Relaxed crystal structures

V3Sn (P63/mmc), relaxed in PBE:
{"group": "P6_3/mmc", "cell": {"a": 5.649, "c": 4.525}, "sites": [["V", "6h", 0.8507, 0.7014, 0.25], ["Sn", "2c", "1/3", "2/3", 0.25]]}

Sc3In (P63/mmc), relaxed in PBE:
{"group": "P6_3/mmc", "cell": {"a": 6.42, "c": 5.219}, "sites": [["Sc", "6h", 0.8316, 0.6632, 0.25], ["In", "2c", "1/3", "2/3", 0.25]]}

YSc3 (P63/mmc), relaxed in PBE:
{"group": "P6_3/mmc", "cell": {"a": 6.821, "c": 5.289}, "sites": [["Sc", "6h", 0.8376, 0.6752, 0.25], ["Y", "2c", "1/3", "2/3", 0.25]]}

Ni3In (P63/mmc), relaxed in PBE:
{"group": "P6_3/mmc", "cell": {"a": 5.356, "c": 4.231}, "sites": [["Ni", "6h", 0.8439, 0.6878, 0.25], ["In", "2c", "1/3", "2/3", 0.25]]}

LaSc3 (P63/mmc), relaxed in PBE:
{"group": "P6_3/mmc", "cell": {"a": 6.875, "c": 5.438}, "sites": [["Sc", "6h", 0.8391, 0.6782, 0.25], ["La", "2c", "1/3", "2/3", 0.25]]}

Sc3Mg (P63/mmc), relaxed in PBE:
{"group": "P6_3/mmc", "cell": {"a": 6.512, "c": 5.267}, "sites": [["Sc", "6h", 0.8329, 0.6658, 0.25], ["Mg", "2c", "1/3", "2/3", 0.25]]}

MoCo3 (P63/mmc), relaxed in PBE:
{"group": "P6_3/mmc", "cell": {"a": 5.103, "c": 4.083}, "sites": [["Co", "6h", 0.8379, 0.6758, 0.25], ["Mo", "2c", "1/3", "2/3", 0.25]]}

Sc3Zr (P63/mmc), relaxed in PBE:
{"group": "P6_3/mmc", "cell": {"a": 6.585, "c": 5.135}, "sites": [["Sc", "6h", 0.831, 0.662, 0.25], ["Zr", "2c", "1/3", "2/3", 0.25]]}

Sc3Al (P63/mmc), relaxed in PBE:
{"group": "P6_3/mmc", "cell": {"a": 6.316, "c": 5.045}, "sites": [["Sc", "6h", 0.8287, 0.6574, 0.25], ["Al", "2c", "1/3", "2/3", 0.25]]}
